Relaxed structures from a DFT study of Ga in place of Zn at the 180° domain wall on (10-10) in wurtzite ZnO

They can include metastable forms and reference structures, such as a clean host or a free molecule. Learned potentials proposed many of the starting structures, and made any amorphous part.

The defect with the wall at one place (GaO108Zn107, charge +1), relaxed in r2SCAN+rVV10:
216
Lattice="10.3901 0 0 0 9.6779 0 0.0026 1.6118 25.273" pbc="T T T"
O 2.953 2.331 0.982
Zn 4.98 2.331 0.991
O 8.149 2.331 0.986
Zn 10.175 2.331 0.993
O 2.953 5.555 0.982
Zn 4.98 5.555 0.991
O 8.149 5.556 0.985
Zn 10.175 5.555 0.993
O 2.953 8.782 0.982
Zn 4.98 8.782 0.99
O 8.149 8.782 0.984
Zn 10.175 8.782 0.991
O 0.38 0.717 1.908
Zn 2.355 0.718 1.887
O 5.575 0.717 1.906
Zn 7.55 0.717 1.891
O 0.379 3.943 1.913
Zn 2.355 3.943 1.889
O 5.575 3.943 1.908
Zn 7.551 3.943 1.893
O 0.38 7.169 1.908
Zn 2.355 7.169 1.887
O 5.575 7.169 1.906
Zn 7.55 7.169 1.89
O 2.972 0.717 3.766
Zn 4.942 0.717 3.765
O 8.167 0.717 3.77
Zn 10.136 0.718 3.766
O 2.973 3.943 3.768
Zn 4.943 3.943 3.767
O 8.169 3.943 3.773
Zn 10.138 3.943 3.772
O 2.972 7.168 3.766
Zn 4.942 7.168 3.765
O 8.167 7.169 3.77
Zn 10.136 7.168 3.766
O 0.375 2.328 4.707
Zn 2.348 2.33 4.684
O 5.571 2.329 4.701
Zn 7.544 2.329 4.69
O 0.375 5.558 4.707
Zn 2.348 5.556 4.684
O 5.571 5.557 4.7
Zn 7.544 5.557 4.69
O 0.374 8.782 4.702
Zn 2.348 8.782 4.681
O 5.569 8.782 4.699
Zn 7.541 8.782 4.687
Zn 4.942 8.782 6.55
Zn 10.13 8.782 6.548
O 2.969 2.329 6.561
Zn 4.942 2.33 6.552
O 8.168 2.326 6.568
Zn 10.139 2.327 6.559
O 2.969 5.557 6.561
Zn 4.942 5.555 6.552
O 8.168 5.559 6.568
Zn 10.139 5.558 6.559
O 2.969 8.782 6.558
O 8.161 8.782 6.567
O 0.37 0.706 7.513
Zn 2.345 0.716 7.47
O 5.561 0.715 7.499
Zn 7.531 0.718 7.479
O 0.37 3.943 7.502
Zn 2.343 3.943 7.475
O 5.568 3.943 7.494
Zn 7.539 3.943 7.478
O 0.37 7.179 7.513
Zn 2.345 7.169 7.47
O 5.561 7.17 7.499
Zn 7.531 7.168 7.479
Zn 4.93 0.718 9.348
Zn 10.123 0.738 9.344
Zn 4.939 3.943 9.344
Zn 10.123 7.148 9.344
Zn 4.93 7.167 9.348
O 2.951 0.71 9.356
O 8.161 0.713 9.364
O 2.966 3.943 9.351
O 8.164 3.943 9.356
Zn 10.135 3.943 9.352
O 2.951 7.175 9.356
O 8.161 7.172 9.364
Zn 7.512 8.782 10.25
O 0.37 2.325 10.297
Zn 2.341 2.335 10.265
O 5.555 2.327 10.286
Zn 7.521 2.335 10.266
O 0.37 5.561 10.297
Zn 2.341 5.551 10.265
O 5.555 5.558 10.286
Zn 7.521 5.55 10.266
Zn 2.35 8.782 10.266
O 5.56 8.782 10.295
O 0.328 8.782 10.388
O 2.964 2.326 12.139
O 8.174 2.325 12.135
O 2.964 5.559 12.139
O 8.175 5.56 12.135
O 2.951 8.782 12.14
O 8.264 8.782 12.144
Zn 4.948 2.332 12.154
Zn 10.141 2.347 12.153
Zn 10.141 5.538 12.154
Zn 4.948 5.553 12.154
Zn 4.934 8.782 12.156
Ga 10.137 8.781 12.161
Zn 7.57 3.943 13.049
O 0.322 7.248 13.023
O 0.322 10.315 13.023
O 0.359 3.943 13.071
Zn 2.396 3.943 13.06
O 5.545 3.943 13.064
Zn 7.559 7.15 13.056
Zn 2.421 7.162 13.064
O 5.552 7.176 13.061
Zn 2.421 10.402 13.064
O 5.552 10.388 13.061
Zn 7.559 10.414 13.056
Zn 0.404 3.942 15.046
O 2.424 3.943 15.011
Zn 5.59 3.943 15.036
O 7.616 3.942 15.003
O 2.401 7.167 15
Zn 5.597 7.17 15.039
O 7.623 7.173 15.002
O 2.401 10.396 15
Zn 5.597 10.393 15.039
O 7.622 10.39 15.002
Zn 0.399 7.173 15.051
Zn 0.399 10.39 15.051
Zn 3.023 2.331 15.934
O 4.993 2.326 15.932
Zn 8.208 2.332 15.928
O 10.186 2.324 15.921
Zn 3.023 5.555 15.934
O 4.993 5.559 15.932
Zn 8.208 5.553 15.928
O 10.187 5.561 15.921
Zn 3.017 8.782 15.931
O 4.986 8.782 15.932
Zn 8.206 8.781 15.94
O 10.183 8.781 15.93
Zn 0.425 2.328 17.81
O 2.394 2.327 17.787
Zn 5.624 2.329 17.814
O 7.593 2.329 17.788
Zn 0.426 5.557 17.81
O 2.394 5.558 17.787
Zn 5.624 5.556 17.813
O 7.593 5.556 17.787
Zn 0.426 8.781 17.818
O 2.394 8.781 17.784
Zn 5.619 8.781 17.815
O 7.588 8.781 17.794
Zn 3.018 3.942 18.727
O 4.99 3.942 18.721
Zn 8.212 3.942 18.729
O 10.186 3.942 18.715
Zn 3.018 7.169 18.731
O 4.99 7.168 18.724
Zn 8.212 7.167 18.733
O 10.185 7.168 18.721
Zn 3.018 10.394 18.731
O 4.99 10.395 18.724
Zn 8.212 10.396 18.733
O 10.185 10.395 18.721
Zn 0.419 3.942 20.594
O 2.391 3.942 20.582
Zn 5.614 3.942 20.597
O 7.587 3.942 20.584
Zn 0.419 7.168 20.598
O 2.391 7.169 20.584
Zn 5.615 7.168 20.599
O 7.587 7.168 20.587
Zn 0.419 10.395 20.599
O 2.391 10.394 20.585
Zn 5.614 10.394 20.599
O 7.587 10.395 20.588
Zn 3.021 2.33 21.516
O 4.99 2.33 21.517
Zn 8.216 2.33 21.519
O 10.186 2.331 21.516
Zn 3.021 5.555 21.516
O 4.99 5.555 21.517
Zn 8.216 5.554 21.518
O 10.186 5.554 21.516
Zn 3.021 8.781 21.518
O 4.99 8.781 21.518
Zn 8.216 8.781 21.519
O 10.185 8.781 21.517
Zn 0.414 2.33 23.394
O 2.389 2.33 23.377
Zn 5.61 2.33 23.394
O 7.585 2.33 23.38
Zn 0.414 5.555 23.393
O 2.39 5.555 23.377
Zn 5.61 5.555 23.394
O 7.585 5.555 23.38
Zn 0.414 8.781 23.395
O 2.389 8.781 23.379
Zn 5.61 8.781 23.395
O 7.585 8.781 23.38
Zn 2.986 3.943 24.291
O 5.012 3.942 24.302
Zn 8.181 3.943 24.295
O 10.207 3.943 24.304
Zn 2.986 7.168 24.291
O 5.012 7.168 24.302
Zn 8.181 7.168 24.294
O 10.207 7.168 24.304
Zn 2.986 10.395 24.291
O 5.012 10.395 24.302
Zn 8.181 10.395 24.294
O 10.207 10.395 24.302

The defect with the wall at one place (GaO108Zn107, charge +1), relaxed in r2SCAN+rVV10:
216
Lattice="10.3901 0 0 0 9.6779 0 0.0026 1.6118 25.273" pbc="T T T"
O 2.955 2.33 0.982
Zn 4.981 2.331 0.992
O 8.151 2.33 0.984
Zn 10.177 2.331 0.993
O 2.955 5.555 0.982
Zn 4.982 5.555 0.992
O 8.15 5.555 0.984
Zn 10.176 5.555 0.992
O 2.955 8.782 0.982
Zn 4.981 8.782 0.992
O 8.15 8.782 0.983
Zn 10.176 8.782 0.991
O 0.38 0.717 1.908
Zn 2.356 0.717 1.887
O 5.576 0.717 1.907
Zn 7.551 0.717 1.889
O 0.38 3.943 1.912
Zn 2.355 3.943 1.888
O 5.576 3.943 1.909
Zn 7.552 3.943 1.892
O 0.38 7.169 1.908
Zn 2.356 7.169 1.886
O 5.576 7.169 1.907
Zn 7.551 7.169 1.889
O 2.97 0.717 3.766
Zn 4.94 0.717 3.765
O 8.165 0.717 3.77
Zn 10.134 0.717 3.765
O 2.971 3.943 3.768
Zn 4.941 3.943 3.767
O 8.167 3.943 3.772
Zn 10.136 3.943 3.771
O 2.97 7.168 3.766
Zn 4.94 7.168 3.765
O 8.165 7.169 3.77
Zn 10.134 7.168 3.765
O 0.372 2.327 4.706
Zn 2.345 2.33 4.684
O 5.568 2.329 4.701
Zn 7.54 2.329 4.689
O 0.372 5.558 4.706
Zn 2.345 5.556 4.684
O 5.568 5.556 4.701
Zn 7.54 5.556 4.689
O 0.371 8.781 4.702
Zn 2.344 8.781 4.681
O 5.566 8.781 4.7
Zn 7.538 8.782 4.687
Zn 4.935 8.781 6.549
Zn 10.124 8.781 6.546
O 2.963 2.329 6.561
Zn 4.936 2.33 6.552
O 8.162 2.327 6.568
Zn 10.133 2.327 6.556
O 2.963 5.556 6.561
Zn 4.936 5.555 6.552
O 8.162 5.558 6.568
Zn 10.133 5.558 6.556
O 2.963 8.781 6.558
O 8.155 8.781 6.567
O 0.363 0.706 7.511
Zn 2.338 0.716 7.47
O 5.554 0.715 7.5
Zn 7.524 0.717 7.48
O 0.363 3.942 7.501
Zn 2.336 3.942 7.475
O 5.56 3.942 7.495
Zn 7.532 3.942 7.48
O 0.362 7.179 7.511
Zn 2.338 7.169 7.47
O 5.554 7.17 7.5
Zn 7.524 7.168 7.48
Zn 4.919 0.718 9.346
Zn 10.11 0.739 9.339
Zn 4.927 3.942 9.343
Zn 10.122 3.942 9.348
Zn 10.11 7.146 9.339
Zn 4.919 7.167 9.346
O 2.94 0.711 9.355
O 8.149 0.713 9.365
O 2.954 3.943 9.352
O 8.152 3.942 9.359
O 2.94 7.174 9.355
O 8.149 7.172 9.365
O 0.356 2.324 10.296
Zn 2.331 2.335 10.271
O 5.541 2.327 10.289
Zn 7.509 2.335 10.273
O 0.356 5.56 10.296
Zn 2.331 5.551 10.271
O 5.541 5.558 10.289
Zn 7.509 5.55 10.273
Zn 2.341 8.781 10.267
O 5.547 8.781 10.298
Zn 7.501 8.781 10.256
O 0.316 8.781 10.383
O 2.938 2.325 12.146
Zn 4.919 2.331 12.148
O 8.15 2.324 12.142
Zn 10.113 2.351 12.142
Zn 10.113 5.534 12.143
O 2.938 5.561 12.146
Zn 4.919 5.555 12.148
O 8.151 5.561 12.142
O 2.923 8.782 12.142
Zn 4.902 8.782 12.149
O 8.246 8.781 12.144
Ga 10.116 8.781 12.149
O 0.319 7.25 13.028
O 0.319 10.313 13.027
O 0.359 3.942 13.08
Zn 2.335 3.943 13.078
O 5.547 3.943 13.072
Zn 7.513 3.943 13.068
Zn 2.343 7.163 13.075
O 5.552 7.178 13.07
Zn 7.504 7.151 13.078
Zn 2.342 10.4 13.075
O 5.552 10.386 13.07
Zn 7.504 10.412 13.078
O 2.977 3.943 14.927
O 8.163 3.943 14.921
O 2.961 7.169 14.921
O 8.166 7.175 14.918
O 2.961 10.395 14.92
O 8.166 10.389 14.918
Zn 4.953 3.943 14.959
Zn 10.134 3.943 14.966
Zn 4.943 7.169 14.959
Zn 10.131 7.171 14.985
Zn 4.943 10.395 14.959
Zn 10.13 10.392 14.985
O 0.365 2.324 15.838
Zn 7.573 2.33 15.848
O 0.365 5.561 15.838
Zn 7.573 5.555 15.848
O 0.365 8.782 15.848
Zn 2.397 2.334 15.855
O 5.549 2.326 15.854
Zn 2.397 5.551 15.855
O 5.549 5.56 15.854
Zn 2.396 8.782 15.859
O 5.541 8.782 15.858
Zn 7.564 8.782 15.853
Zn 0.404 2.328 17.825
O 2.426 2.329 17.802
Zn 5.599 2.329 17.831
O 7.625 2.328 17.797
Zn 0.404 5.557 17.825
O 2.426 5.556 17.802
Zn 5.599 5.556 17.831
O 7.624 5.557 17.797
Zn 0.407 8.782 17.834
O 2.429 8.782 17.805
Zn 5.594 8.782 17.836
O 7.62 8.782 17.8
Zn 3.027 3.943 18.724
O 5.001 3.943 18.728
Zn 8.22 3.943 18.719
O 10.196 3.943 18.718
Zn 3.027 7.167 18.727
O 5 7.168 18.731
Zn 8.219 7.169 18.723
O 10.195 7.168 18.723
Zn 3.027 10.396 18.727
O 5 10.396 18.731
Zn 8.219 10.394 18.723
O 10.195 10.395 18.723
Zn 0.434 3.943 20.599
O 2.404 3.943 20.584
Zn 5.631 3.943 20.605
O 7.601 3.943 20.582
Zn 0.434 7.168 20.604
O 2.403 7.168 20.587
Zn 5.631 7.168 20.608
O 7.6 7.169 20.585
Zn 0.434 10.395 20.604
O 2.403 10.395 20.587
Zn 5.631 10.395 20.608
O 7.6 10.395 20.585
Zn 3.031 2.33 21.516
O 5 2.331 21.519
Zn 8.226 2.33 21.516
O 10.195 2.331 21.515
Zn 3.031 5.555 21.516
O 5 5.555 21.519
Zn 8.226 5.555 21.515
O 10.195 5.555 21.515
Zn 3.031 8.782 21.517
O 5 8.782 21.52
Zn 8.226 8.781 21.517
O 10.196 8.782 21.516
Zn 0.421 2.33 23.395
O 2.396 2.33 23.377
Zn 5.617 2.33 23.397
O 7.592 2.33 23.377
Zn 0.421 5.555 23.395
O 2.396 5.555 23.377
Zn 5.617 5.555 23.397
O 7.592 5.555 23.377
Zn 0.421 8.781 23.396
O 2.396 8.781 23.378
Zn 5.617 8.781 23.398
O 7.592 8.781 23.378
Zn 2.991 3.943 24.291
O 5.017 3.943 24.304
Zn 8.186 3.942 24.293
O 10.213 3.943 24.304
Zn 2.991 7.168 24.291
O 5.018 7.168 24.304
Zn 8.186 7.168 24.293
O 10.212 7.168 24.303
Zn 2.991 10.395 24.291
O 5.017 10.395 24.303
Zn 8.186 10.395 24.292
O 10.212 10.395 24.302
